Relaxed point defects in Ag2ZnGeSe2S2 (C2)

Each is one defect in a periodic cell, named by the atoms that it adds and removes. Nearby atoms may have rearranged, and its site needn't be the most stable one. Unless it was free, the lattice is the bulk crystal's, which may come from another functional.

One interstitial Ge atom (Ag12Ge7S12Se12Zn6, charge +3, atomic moments summing to 0.7 μB), relaxed in r2SCAN+rVV10:
49
Lattice="4.4968 -8.0875 5.0253 4.4968 8.0875 5.0253 -4.4427 0 9.961" pbc="T T T"
S 0.644 1.337 1.931
Ge -1.097 0.026 2.514
Ag 1.808 -2.411 3.399
Ag 1.784 3.009 3.42
Se -0.344 -1.271 4.345
Ge 4.493 -2.706 5.024
Zn 4.482 0.409 5.036
Zn 4.517 5.381 5.065
Se 2.518 1.601 5.647
Se 2.55 -4.034 5.795
Ag 0.486 0.139 6.423
S -1.649 1.356 6.82
S 4.934 -1.301 6.865
S 5.117 4.071 6.887
Ge 3.375 2.811 7.514
Ge 3.19 -2.646 7.784
S 1.528 -1.266 8.215
S 1.632 3.993 8.274
Ag -0.523 -2.624 8.357
Ag -0.294 2.45 8.528
Ag 6.334 0.016 8.628
Se 4.168 1.337 9.206
Se -2.564 -1.282 9.268
Se 4.166 -3.939 9.461
Zn 2.278 -5.427 10.023
Zn 2.245 0.053 10.01
Zn 2.247 5.401 10.021
Se 0.38 -3.94 10.527
Se 7.126 -1.288 10.751
Se 0.329 1.351 10.803
Ag -1.811 -0.053 11.455
Ag 4.814 2.37 11.503
Ag 5.065 -2.653 11.638
S 2.931 3.976 11.729
S 3.013 -1.291 11.77
Ge 1.355 -2.668 12.217
Ge 1.188 2.8 12.486
S -0.375 -1.298 13.145
S 6.221 1.382 13.194
S -0.496 4.107 13.161
Ag 4.112 0.128 13.525
Se 2.001 -4.057 14.215
Se 2.032 1.517 14.31
Zn 0.067 -5.743 14.992
Se 4.85 -1.259 15.667
Ag 2.787 2.864 16.484
Ag 2.722 -2.56 16.575
Ge 5.648 0.019 17.498
S 3.919 1.337 18.093

S in place of one Ag atom (Ag11Ge6S13Se12Zn6, charge +1), loosely relaxed in r2SCAN+rVV10:
48
Lattice="4.4968 -8.0875 5.0253 4.4968 8.0875 5.0253 -4.4427 0 9.961" pbc="T T T"
S 0.573 1.222 1.682
Ag 1.695 2.683 3.334
Ag 1.827 -2.448 3.524
Se -0.383 -1.219 4.267
Zn 4.411 -5.488 4.989
Zn 4.435 5.472 5.028
Zn 4.511 0.192 5.245
Se 2.613 -3.888 5.594
Se 2.548 1.525 5.687
Ag 0.449 0.075 6.468
S -1.704 1.326 6.719
S 5.121 -1.362 6.844
S 5.053 4.137 6.879
Ge 3.384 -2.646 7.477
Ge 3.387 2.773 7.534
S 1.673 -1.34 8.136
S 1.615 3.9 8.375
Ag -0.576 -2.342 8.507
Ag -0.51 2.656 8.451
Ag 6.304 -0.03 8.612
Se 4.149 -3.992 9.276
Se -2.696 -1.103 9.296
Se 4.223 1.443 9.324
Zn 2.232 -5.408 9.928
Zn 2.474 -0.14 9.928
Zn 2.265 5.443 10.039
Se 0.372 -3.881 10.583
Se 6.96 -1.34 10.776
Se 0.542 1.359 10.758
Ag 5.008 2.837 11.449
Ag 4.987 -2.927 11.603
S -0.912 -0.083 11.722
S 2.979 -1.421 11.811
S 2.9 4.101 11.874
Ge 1.319 -2.782 12.427
Ge 7.814 0.095 12.479
Ge 1.205 2.875 12.632
S 6.078 1.368 13.146
S -0.612 4.006 13.227
S -0.328 -1.297 13.266
Ag 4.017 0.039 13.532
Se 1.913 -4.025 14.34
Se 1.98 1.469 14.358
Se 4.808 -1.296 15.655
Ag 2.755 -2.709 16.529
Ag 2.738 2.934 16.479
Ge 5.551 0.062 17.456
S 3.838 1.382 18.085

S in place of one Ge atom (Ag12Ge5S13Se12Zn6, charge +2), loosely relaxed in r2SCAN+rVV10:
48
Lattice="4.4968 -8.0875 5.0253 4.4968 8.0875 5.0253 -4.4427 0 9.961" pbc="T T T"
S 0.883 1.293 1.87
S -0.802 0.23 2.394
Ag 1.819 -2.714 3.588
Ag 1.823 2.855 3.666
Se -0.196 -1.073 4.19
Zn 4.481 0.069 5.033
Zn 4.402 5.349 4.99
Zn 4.504 -5.423 5.057
Se 2.558 -4.047 5.727
Se 2.575 1.455 5.755
Ag 0.461 0.064 6.573
S 5.109 -1.34 6.818
S -1.618 1.381 6.811
S 5.118 4.076 6.836
Ge 3.383 -2.627 7.469
Ge 3.429 2.781 7.541
S 1.674 -1.354 8.199
S 1.705 4.114 8.191
Ag -0.435 -2.621 8.539
Ag -0.404 2.852 8.476
Ag 6.287 -0.131 8.69
Se 4.08 -4.057 9.242
Se -2.632 -1.31 9.247
Se 4.245 1.469 9.343
Zn 2.338 5.548 9.932
Zn 2.129 -5.402 10.016
Zn 2.366 0.015 9.993
Se 0.462 1.465 10.585
Se 0.303 -3.92 10.723
Se 6.972 -1.496 10.737
Ag -1.509 -0.105 11.253
Ag 4.906 -2.895 11.419
Ag 4.938 2.694 11.677
S 2.899 -1.396 11.817
S 2.919 4.15 11.75
Ge 1.193 2.823 12.4
Ge 1.155 -7.987 12.501
Ge 1.133 -2.617 12.517
S -0.554 4.071 13.047
S -0.577 -1.318 13.211
S 5.904 1.327 13.38
Ag 3.859 0.102 13.54
Se 1.913 -3.969 14.318
Se 1.875 1.579 14.322
Se 4.89 -1.174 15.633
Ag 2.817 -2.584 16.407
Ag 2.772 2.748 16.617
S 3.882 1.289 18.275

S in place of one Ge atom (Ag12Ge5S13Se12Zn6, charge +1, atomic moments summing to 0.8 μB), loosely relaxed in r2SCAN+rVV10:
48
Lattice="4.4968 -8.0875 5.0253 4.4968 8.0875 5.0253 -4.4427 0 9.961" pbc="T T T"
S 0.881 1.3 1.843
S -0.808 0.226 2.382
Ag 1.807 -2.718 3.591
Ag 1.82 2.84 3.644
Se -0.186 -1.073 4.198
Zn 4.506 -5.422 5.039
Zn 4.481 0.075 5.024
Zn 4.401 5.352 4.991
Se 2.57 -4.046 5.733
Se 2.58 1.46 5.755
Ag 0.459 0.067 6.579
S 5.104 -1.328 6.813
S -1.619 1.379 6.808
S 5.114 4.07 6.836
Ge 3.388 -2.621 7.468
Ge 3.425 2.78 7.548
S 1.681 -1.359 8.201
S 1.71 4.096 8.207
Ag -0.442 -2.624 8.526
Ag -0.418 2.849 8.47
Ag 6.277 -0.158 8.708
Se 4.089 -4.049 9.238
Se -2.627 -1.311 9.243
Se 4.247 1.464 9.344
Zn 2.341 5.554 9.923
Zn 2.132 -5.399 10.012
Zn 2.36 0.017 9.993
Se 0.465 1.469 10.601
Se 0.311 -3.915 10.723
Se 6.996 -1.479 10.773
Ag -1.52 -0.099 11.261
Ag 4.893 -2.907 11.43
Ag 4.927 2.693 11.683
S 2.912 4.15 11.742
S 2.895 -1.402 11.809
Ge 1.192 2.829 12.411
Ge 1.155 -7.985 12.5
Ge 1.135 -2.618 12.515
S -0.555 4.074 13.05
S -0.571 -1.325 13.21
S 5.916 1.322 13.38
Ag 3.851 0.103 13.52
Se 1.916 -3.967 14.32
Se 1.882 1.582 14.327
Se 4.901 -1.173 15.642
Ag 2.804 -2.567 16.406
Ag 2.766 2.754 16.627
S 3.888 1.282 18.27

Se in place of one Ag atom (Ag11Ge6S12Se13Zn6, charge +1), loosely relaxed in r2SCAN+rVV10:
48
Lattice="4.4968 -8.0875 5.0253 4.4968 8.0875 5.0253 -4.4427 0 9.961" pbc="T T T"
S 0.552 1.257 1.697
Ag 1.721 2.7 3.371
Ag 1.802 -2.465 3.549
Se -0.379 -1.206 4.276
Zn 4.411 -5.484 4.969
Zn 4.45 5.47 5.027
Zn 4.552 0.153 5.264
Se 2.617 -3.903 5.616
Se 2.587 1.507 5.687
Ag 0.469 0.109 6.48
S -1.714 1.313 6.684
S 5.143 -1.364 6.905
S 5.069 4.14 6.879
Ge 3.393 -2.649 7.489
Ge 3.397 2.78 7.527
S 1.68 -1.336 8.137
Ag -0.476 2.638 8.379
S 1.63 3.92 8.352
Ag -0.571 -2.327 8.51
Ag 6.307 0.021 8.653
Se 4.143 -4.005 9.288
Se -2.7 -1.086 9.278
Se 4.204 1.452 9.331
Zn 2.213 -5.404 9.913
Zn 2.449 -0.131 9.939
Zn 2.267 5.445 10.036
Se 0.364 -3.879 10.577
Se 0.531 1.408 10.723
Se 6.974 -1.344 10.774
Ag 5.003 2.84 11.457
Ag 4.979 -2.91 11.59
S 2.959 -1.424 11.811
Se -1.035 -0.018 11.799
S 2.911 4.12 11.878
Ge 1.311 -2.797 12.429
Ge 7.811 0.087 12.481
Ge 1.215 2.876 12.609
S 6.073 1.358 13.139
S -0.589 4.022 13.218
S -0.322 -1.398 13.366
Ag 4.027 0.023 13.519
Se 1.943 -4.067 14.317
Se 1.984 1.455 14.326
Se 4.792 -1.315 15.643
Ag 2.732 2.915 16.435
Ag 2.73 -2.748 16.504
Ge 5.538 0.058 17.429
S 3.84 1.393 18.065

Ag in place of one S atom (Ag13Ge6S11Se12Zn6, charge +1), loosely relaxed in r2SCAN+rVV10:
48
Lattice="4.4968 -8.0875 5.0253 4.4968 8.0875 5.0253 -4.4427 0 9.961" pbc="T T T"
Ge -0.842 0.008 2.435
Ag 1.909 -2.726 3.564
Ag 2.064 2.846 3.81
Se -0.239 -1.382 4.301
Se 2.585 -4.079 5.781
Se 2.56 1.324 5.787
Ag 0.372 -0.113 6.493
S 5.083 -1.322 6.788
S 5.124 4.001 6.845
S -1.6 1.369 6.855
Ag 4.497 -5.731 7.088
Ge 3.374 -2.559 7.496
Ge 3.401 2.738 7.526
S 1.612 -1.393 8.224
S 1.665 4.001 8.209
Ag -0.604 -2.592 8.568
Ag -0.435 2.75 8.589
Ag 6.17 -0.102 8.708
Se 4.223 -4.01 9.241
Se -2.567 -1.083 9.448
Se 4.112 1.423 9.369
Zn 2.269 -5.467 10.007
Zn 2.161 0.063 10.001
Zn 2.317 5.378 9.99
Se 0.415 -3.963 10.635
Se 7.127 -1.345 10.793
Se 0.197 1.414 10.793
Ag 4.962 -2.75 11.52
S 2.922 -1.341 11.732
Ag -2.344 0.523 11.65
Ag 4.912 2.519 11.687
S 2.913 4.03 11.813
Ge 1.137 -2.531 12.395
Ge 1.179 -8.021 12.508
Ge 1.166 2.786 12.486
S -0.618 -1.255 13.017
S -0.467 4.195 13.102
S 6.286 1.191 13.259
Ag 4.037 0.131 13.439
Se 1.95 -3.838 14.237
Se 1.926 1.452 14.309
Zn -0.03 -5.113 14.443
Zn 0.026 0.002 14.891
Zn 0.1 5.409 15.019
Se 4.953 -1.213 15.666
Ag 2.796 -2.492 16.422
Ag 2.81 2.76 16.489
S 3.845 1.242 18.175

Ag in place of one S atom (Ag13Ge6S11Se12Zn6, charge -1), loosely relaxed in r2SCAN+rVV10:
48
Lattice="4.4968 -8.0875 5.0253 4.4968 8.0875 5.0253 -4.4427 0 9.961" pbc="T T T"
Ag 2.426 2.72 3.289
Ag 1.89 -2.553 3.693
Se -0.397 -1.399 4.308
Zn 4.574 5.534 5.251
Se 2.586 1.459 5.613
Se 2.738 -4.134 5.69
Ag 0.444 0.015 6.324
S 5.052 -1.384 6.812
S -1.642 1.354 6.787
S 5.148 4.068 6.956
Ag 4.581 -5.743 7.23
Ge 3.365 -7.929 7.547
Ge 3.339 -2.669 7.488
Ge 3.407 2.75 7.469
S 1.631 -1.339 8.103
S 1.634 3.894 8.243
Ag -0.555 -2.52 8.583
Ag 6.326 -0.112 8.619
Ag -0.496 2.563 8.699
Se 4.224 1.41 9.25
Se 4.085 -4.111 9.272
Se -2.511 -1.024 9.459
Zn 2.331 0.027 9.888
Zn 2.09 -5.479 9.959
Zn 2.303 5.269 10.045
Se 0.307 -3.945 10.653
Se 7.033 -1.366 10.786
Se 0.492 1.386 10.845
Ag -2.195 1.185 10.948
Ag 4.983 -2.854 11.523
Ag 5.103 2.56 11.519
S 2.945 -1.396 11.613
S 3.086 3.989 11.86
Ge 1.137 -2.512 12.358
Ge 1.177 -8.074 12.476
Ge 1.358 2.774 12.584
S -0.601 -1.222 12.951
S -0.153 4.277 13.263
S 5.865 1.129 13.363
Ag 3.856 -0.312 13.641
Se 2.064 -3.738 14.153
Se 1.958 1.352 14.397
Zn 0.476 -5.443 14.74
Zn -0.012 -0.071 14.89
Se 4.867 -1.442 15.808
Ag 2.733 2.706 16.515
Ag 2.63 -2.864 16.675
S 3.953 1.307 18.172

Ag in place of one Se atom (Ag13Ge6S12Se11Zn6, charge +1), loosely relaxed in r2SCAN+rVV10:
48
Lattice="4.4968 -8.0875 5.0253 4.4968 8.0875 5.0253 -4.4427 0 9.961" pbc="T T T"
S 0.531 1.464 1.863
Ag 1.837 -2.565 3.462
Ag 1.952 2.504 3.521
Se -0.328 -1.278 4.261
Zn 4.454 -5.3 5.009
Zn 4.491 -0.01 5.022
Se 2.604 -3.866 5.669
Se 2.566 1.418 5.762
Ag 0.407 -0.043 6.475
S 5.099 -1.371 6.814
S -1.6 1.379 6.812
S 5.13 4.08 6.806
Ge 3.36 -8.008 7.52
Ge 3.426 2.8 7.507
Ge 3.444 -2.723 7.612
S 1.733 -1.314 8.132
S 1.663 3.99 8.254
Ag -0.377 -2.555 8.414
Ag 6.263 0.065 8.445
Ag -0.482 2.72 8.613
Se -2.545 -1.24 9.267
Se 4.2 1.479 9.314
Ag 4.278 -4.054 9.597
Zn 2.288 0.051 9.92
Zn 2.273 5.402 10.039
Zn 2.029 -5.556 10.076
Se 0.354 -3.926 10.615
Se 7.1 -1.212 10.677
Se 0.386 1.397 10.718
Ag -1.841 0.097 11.463
Ag 5.039 2.826 11.458
S 2.932 -1.449 11.653
Ag 5.094 -2.487 11.806
S 2.893 4.047 11.834
Ge 1.149 -8.003 12.499
Ge 1.18 -2.651 12.461
Ge 1.174 2.767 12.497
S -0.505 -1.305 13.095
S -0.566 4.059 13.148
S 6.108 1.357 13.184
Ag 3.987 -0.019 13.411
Se 1.946 -3.914 14.307
Se 1.952 1.423 14.309
Zn 0.054 5.413 14.958
Se 4.896 -1.207 15.67
Ag 2.795 -2.555 16.504
Ag 2.766 2.718 16.513
S 3.936 1.357 18.227

Ag in place of one Se atom (Ag13Ge6S12Se11Zn6, charge -1), loosely relaxed in r2SCAN+rVV10:
48
Lattice="4.4968 -8.0875 5.0253 4.4968 8.0875 5.0253 -4.4427 0 9.961" pbc="T T T"
Ag 1.722 -2.329 3.4
Ag 2.372 2.479 3.614
Se -0.347 -1.037 4.225
Zn 4.474 5.191 5.002
Zn 4.485 -5.23 5.087
Se 2.557 -3.805 5.467
Se 2.529 1.405 5.875
S 5.002 -1.232 6.546
Ag 0.315 -0.116 6.574
S 5.209 3.997 6.858
S -1.682 1.339 6.984
S 5.067 -6.157 7.136
Ge 3.364 -7.877 7.216
Ge 3.45 -2.73 7.453
Ge 3.5 2.744 7.578
S 1.693 -1.379 8.143
S 1.813 3.969 8.429
Ag 6.248 -0.262 8.485
Ag -0.504 -2.441 8.568
Ag -0.432 2.858 8.603
Ag 5.242 -3.371 9.043
Se 4.304 1.366 9.343
Se -2.649 -1.238 9.49
Zn 2.358 -0.031 9.869
Zn 2.424 5.575 10.047
Zn 1.749 -5.754 10.273
Se 6.816 -1.938 10.403
Se 0.495 1.381 10.649
Se 0.301 -3.904 10.699
Ag -1.958 0.464 11.445
Ag 5.125 2.808 11.414
S 2.94 -1.479 11.669
S 3.063 4.159 11.803
Ag 4.883 -2.887 11.914
Ge 1.377 2.794 12.356
Ge 1.134 -2.568 12.486
Ge 1.088 -8.058 12.659
S -0.565 -1.173 12.957
S -0.334 4.086 12.958
Ag 4.085 -0.016 13.334
S 6.092 1.472 13.258
Se 2.026 1.473 14.232
Se 1.94 -3.855 14.301
Zn 0.018 0.168 14.792
Se 4.921 -1.178 15.743
Ag 2.712 -2.463 16.554
Ag 2.819 2.576 16.583
S 3.875 1.283 18.412

Ag in place of one Se atom (Ag13Ge6S12Se11Zn6, charge -3), loosely relaxed in r2SCAN+rVV10:
48
Lattice="4.4968 -8.0875 5.0253 4.4968 8.0875 5.0253 -4.4427 0 9.961" pbc="T T T"
Ag 1.678 -2.251 3.473
Ag 2.073 2.918 3.5
Se -0.367 -1.008 4.441
Zn 4.414 5.218 4.973
Zn 4.381 -5.335 5.094
Se 2.524 -3.805 5.492
Se 2.788 1.578 5.697
Ag 0.478 0.399 6.524
S 4.955 -1.311 6.658
S 5.233 4.097 6.886
S 4.992 -6.345 7.103
Ge 3.289 -2.662 7.491
Ge 3.551 2.793 7.588
S 1.493 -1.266 8.036
Ag 6.302 -0.221 8.543
S 1.913 4.012 8.503
Ag -0.39 2.717 8.641
Ag -0.604 -2.459 8.723
Se 4.246 1.3 9.328
Ag 4.283 -3.832 9.418
Se -2.769 -1.229 9.46
Zn 2.276 -0.09 9.848
Se 6.552 -2.415 9.91
Zn 2.002 -5.47 10.059
Zn 2.43 5.528 10.23
Se 0.214 -3.983 10.746
Se 0.457 1.317 10.673
S 3.892 -5.487 11.175
Ag 5.179 2.682 11.377
Ag -2.001 0.278 11.485
S 2.905 -1.52 11.658
S 3.143 4.039 11.904
Ag 5.056 -2.687 12.018
Ge 7.781 0.043 12.355
Ge 1.429 2.681 12.399
Ge 1.127 -2.654 12.487
Ge 1.401 -7.732 12.552
S -0.227 4.007 12.924
S -0.526 -1.217 13.029
S 6.032 1.367 13.28
Ag 4.15 -0.321 13.512
Se 1.906 -3.984 14.301
Se 2.135 1.345 14.252
Zn 0.121 0.077 14.87
Se 4.939 -1.259 15.848
Ag 2.709 -2.486 16.457
Ag 2.713 2.488 16.641
S 3.853 1.222 18.422

Ag in place of one Zn atom (Ag13Ge6S12Se12Zn5, charge -1), relaxed in r2SCAN+rVV10:
48
Lattice="4.4968 -8.0875 5.0253 4.4968 8.0875 5.0253 -4.4427 0 9.961" pbc="T T T"
S 0.658 1.256 1.929
Ge -1.063 0.035 2.561
Ag 1.803 -2.592 3.481
Ag 1.744 2.78 3.56
Se -0.34 -1.338 4.366
Zn 4.497 -0.021 5.03
Zn 4.496 5.424 5.031
Ag 4.466 -5.345 5.052
Se 2.62 1.431 5.7
Se 2.44 -3.829 5.753
Ag 0.477 0.045 6.485
S 5.071 -1.366 6.844
S -1.628 1.34 6.777
S 5.154 4.044 6.811
Ge 3.307 -2.591 7.525
Ge 3.442 2.758 7.493
S 1.635 -1.268 8.246
S 1.711 4.018 8.168
Ag -0.419 2.783 8.443
Ag -0.459 -2.606 8.512
Ag 6.28 0.017 8.527
Se 4.137 -3.922 9.327
Se -2.574 -1.239 9.251
Se 4.209 1.467 9.335
Zn 2.274 -5.368 10.019
Zn 2.28 0.09 10.014
Zn 2.272 5.33 10.016
Se 0.405 -3.918 10.675
Se 0.342 1.463 10.666
Se 7.121 -1.236 10.756
Ag 5.014 -2.653 11.507
Ag -1.727 -0.036 11.494
Ag 4.964 2.731 11.583
S 2.942 -1.278 11.77
S 2.858 4.017 11.854
Ge 1.258 -2.595 12.472
Ge 1.121 2.758 12.501
S -0.497 -1.368 13.169
S 6.203 1.344 13.241
S -0.583 4.052 13.194
Ag 4.082 0.083 13.533
Se 2.068 -3.861 14.252
Se 1.928 1.419 14.289
Se 4.882 -1.33 15.641
Ag 2.802 2.721 16.438
Ag 2.741 -2.649 16.509
Ge 5.632 0.035 17.443
S 3.92 1.267 18.084

Zn in place of one S atom (Ag12Ge6S11Se12Zn7, charge +2), loosely relaxed in r2SCAN+rVV10:
48
Lattice="4.4968 -8.0875 5.0253 4.4968 8.0875 5.0253 -4.4427 0 9.961" pbc="T T T"
Zn 0.705 1.515 1.726
Ag 1.807 -2.607 3.549
Ag 1.938 2.806 3.629
Se -0.314 -1.271 4.293
Zn 4.432 5.36 5.088
Se 2.547 -4.005 5.698
Se 2.554 1.391 5.74
Ag 0.466 -0.12 6.519
S 5.074 -1.322 6.829
S -1.567 1.329 6.846
S 5.137 4.019 6.851
Ge 3.385 -2.634 7.474
Ge 3.415 2.749 7.52
S 1.664 -1.414 8.245
S 1.707 4.069 8.202
Ag -0.45 2.919 8.405
Ag -0.545 -2.572 8.642
Ag 6.251 -0.079 8.682
Se 4.19 -4.143 9.172
Se 4.195 1.446 9.338
Se -2.654 -1.182 9.415
Zn 2.257 -5.473 10.034
Zn 2.302 0.034 9.982
Zn 2.312 5.406 10.044
Se 0.454 1.588 10.607
Se 0.4 -3.991 10.68
Se 7.001 -1.375 10.811
Ag -1.549 0.154 11.315
Ag 4.895 -2.944 11.419
Ag 4.995 2.626 11.593
S 2.948 -1.376 11.758
S 2.965 4.097 11.858
Ge 1.175 -2.579 12.42
Ge 1.176 -7.984 12.526
Ge 7.832 0.031 12.541
Ge 1.231 2.821 12.501
S -0.561 -1.302 13.105
S -0.495 4.131 13.108
S 6.087 1.24 13.296
Ag 3.95 0.022 13.548
Se 1.972 -3.828 14.303
Se 1.923 1.474 14.332
Zn -0.003 -5.09 14.651
Zn 0.031 0.026 14.957
Se 4.925 -1.22 15.721
Ag 2.78 -2.488 16.503
Ag 2.798 2.716 16.555
S 3.893 1.299 18.279

Zn in place of one S atom (Ag12Ge6S11Se12Zn7, charge -2), loosely relaxed in r2SCAN+rVV10:
48
Lattice="4.4968 -8.0875 5.0253 4.4968 8.0875 5.0253 -4.4427 0 9.961" pbc="T T T"
Ge -0.977 0.195 2.991
Ag 1.749 -2.317 3.233
Se -0.422 -1.623 4.539
Zn 4.51 0.08 5.086
Zn 4.291 5.167 5.176
Se 2.669 -3.865 5.524
Se 2.539 1.421 5.616
Ag 0.537 -0.081 6.467
S -1.399 1.532 6.519
S 5.141 -1.244 6.891
S 4.99 3.851 6.978
Ag 5.144 -5.945 7.376
Ge 3.408 -2.587 7.407
Ge -2.778 -0.149 7.376
Ge 3.297 2.552 7.547
S 1.616 3.948 8.094
S 1.66 -1.413 8.244
Ag 6.445 0.232 8.542
Ag -0.597 2.82 8.455
Ag -0.637 -2.421 8.601
Se 4.301 -4.067 9.044
Se 4.169 1.377 9.422
Zn 2.231 -5.25 9.887
Zn 2.283 -0.008 10.033
Zn 2.067 5.201 10.01
Se -2.575 -1.675 10.234
Zn -4.009 0.347 10.316
Se 0.488 1.578 10.65
Se 0.367 -3.907 10.744
Se 7.241 -1.055 10.901
Ag 5.153 -2.76 11.231
Ag -1.706 0.535 11.496
Ag 5.024 2.941 11.486
S 3.01 -1.418 11.701
S 2.79 4.097 11.953
Ge 1.216 -2.533 12.486
Ge 1.105 2.801 12.632
S -0.443 -1.175 13.167
S 6.001 1.417 13.246
S -0.76 3.852 13.3
Ag 3.96 -0.012 13.51
Se 2.043 -3.701 14.368
Se 1.969 1.48 14.39
Zn 0.277 -5.248 14.886
Se 4.861 -1.273 15.619
Ag 2.767 2.731 16.699
Ag 2.872 -2.491 16.788
S 4.268 1.288 18.161

Zn in place of one S atom (Ag12Ge6S11Se12Zn7, charge +1, atomic moments summing to 0.7 μB), loosely relaxed in r2SCAN+rVV10:
48
Lattice="4.4968 -8.0875 5.0253 4.4968 8.0875 5.0253 -4.4427 0 9.961" pbc="T T T"
Zn 0.531 1.484 1.757
Ag 2.024 2.663 3.418
Ag 1.791 -2.613 3.579
Se -0.354 -1.273 4.282
Zn 4.418 0.021 4.978
Zn 4.477 5.415 5.112
Se 2.586 -4.036 5.699
Se 2.521 1.422 5.709
Ag 0.449 -0.134 6.519
S 5.06 -1.345 6.791
S -1.566 1.345 6.831
S 5.157 4.026 6.853
Ge 3.398 -2.67 7.489
Ge 3.417 2.763 7.49
S 1.69 -1.415 8.235
S 1.725 4.064 8.212
Ag -0.449 2.917 8.399
Ag 6.306 -0.138 8.615
Ag -0.55 -2.517 8.658
Se 4.235 -4.195 9.149
Se 4.248 1.43 9.27
Se -2.603 -1.099 9.499
Zn 2.255 -5.48 9.985
Zn 2.354 0.049 9.96
Zn 2.322 5.386 10.068
Se 0.526 1.6 10.611
Se 0.403 -3.989 10.671
Se 6.947 -1.442 10.773
Ag 4.839 -2.991 11.426
Ag -1.619 0.422 11.466
Ag 4.977 2.606 11.53
S 2.946 -1.359 11.737
S 3 4.1 11.893
Ge 1.162 -2.545 12.395
Ge 7.729 0.016 12.51
Ge 1.258 2.83 12.518
Ge 1.206 -7.986 12.566
S -0.595 -1.281 13.063
S -0.442 4.148 13.161
S 5.983 1.226 13.298
Ag 3.874 -0.031 13.621
Se 2.001 -3.764 14.27
Se 1.888 1.464 14.365
Zn 0.084 -5.085 14.684
Se 4.942 -1.237 15.783
Ag 2.78 -2.513 16.565
Ag 2.816 2.701 16.573
S 3.929 1.309 18.312

Zn in place of one S atom (Ag12Ge6S11Se12Zn7, charge -1, atomic moments summing to 0.7 μB), loosely relaxed in r2SCAN+rVV10:
48
Lattice="4.4968 -8.0875 5.0253 4.4968 8.0875 5.0253 -4.4427 0 9.961" pbc="T T T"
Ag 1.792 -2.349 3.285
Se -0.398 -1.438 4.409
Zn 4.544 0.115 5.078
Zn 4.335 5.104 5.214
Se 2.615 -3.861 5.563
Se 2.575 1.457 5.615
Ag 0.559 -0.025 6.47
S -1.396 1.542 6.549
S 5.159 -1.248 6.864
S 5.02 3.838 7.045
Ag 5.084 -5.973 7.346
Ge 3.417 -2.563 7.415
Ge -2.738 -0.179 7.365
Ge 3.312 2.541 7.577
Ge 3.399 -7.924 7.765
S 1.655 3.958 8.14
S 1.64 -1.416 8.226
Ag 6.406 0.241 8.529
Ag -0.568 2.865 8.452
Ag -0.625 -2.478 8.666
Se 4.331 -4.064 9.027
Se 4.138 1.338 9.45
Zn 2.291 -5.259 9.885
Zn 2.236 -0.035 10.038
Zn 2.123 5.3 9.983
Se -2.565 -1.675 10.282
Zn -4.033 0.27 10.314
Se 0.457 1.586 10.666
Se 0.383 -3.963 10.769
Se 7.146 -1.175 10.833
Ag 5.063 -2.881 11.303
Ag 4.971 2.902 11.49
Ag -1.693 0.494 11.561
S 2.993 -1.454 11.703
S 2.814 4.169 11.92
Ge 1.217 -2.57 12.512
Ge 1.125 2.85 12.601
S -0.415 -1.193 13.193
S 6.018 1.403 13.232
S -0.73 3.891 13.292
Ag 3.917 0.033 13.443
Se 2.036 -3.735 14.415
Se 2.001 1.548 14.377
Zn 0.158 -5.164 14.819
Se 4.883 -1.2 15.567
Ag 2.789 2.708 16.748
Ag 2.94 -2.439 16.775
S 4.272 1.247 18.269

Zn in place of one Se atom (Ag12Ge6S12Se11Zn7, charge +2), loosely relaxed in r2SCAN+rVV10:
48
Lattice="4.4968 -8.0875 5.0253 4.4968 8.0875 5.0253 -4.4427 0 9.961" pbc="T T T"
S 0.454 1.512 1.859
Ag 1.839 -2.45 3.218
Ag 2.139 2.298 3.436
Se -0.293 -1.332 4.303
Zn 4.407 5.329 5.026
Zn 4.54 0.02 5.096
Se 2.572 -3.787 5.506
Se 2.588 1.369 5.777
Ag 0.431 -0.057 6.486
S 5.168 -1.39 6.834
S 5.093 4.023 6.798
S -1.598 1.278 6.959
Ge 3.402 2.76 7.528
Ge 3.467 -2.639 7.611
Ge -3.345 -0.007 7.57
Ge 3.378 8.036 7.554
Zn 3.412 -5.002 7.735
S 1.735 -1.311 8.176
S 1.652 3.967 8.248
Ag -0.428 -2.462 8.385
Ag 6.212 0.146 8.439
Ag -0.441 2.696 8.668
Se -2.61 -1.311 9.401
Se 4.177 1.472 9.361
Zn 2.291 0.047 9.974
Zn 2.286 5.307 10.036
Zn 1.767 -5.723 10.401
Se 0.386 -3.83 10.612
Se 7.074 -1.18 10.673
Se 0.396 1.39 10.768
Ag 5.047 2.889 11.43
Ag -1.8 0.06 11.498
S 2.976 -1.428 11.675
Ag 5.139 -2.418 11.869
S 2.899 4.052 11.88
Ge 1.234 -2.604 12.49
Ge 1.179 2.771 12.537
S -0.586 4.062 13.111
S -0.45 -1.291 13.176
S 6.244 1.475 13.269
Ag 3.935 -0.027 13.518
Se 1.983 -3.933 14.296
Se 1.973 1.475 14.365
Zn -0.01 -5.229 14.765
Se 4.98 -1.199 15.657
Ag 2.87 -2.548 16.414
Ag 2.838 2.837 16.511
S 3.92 1.315 18.18
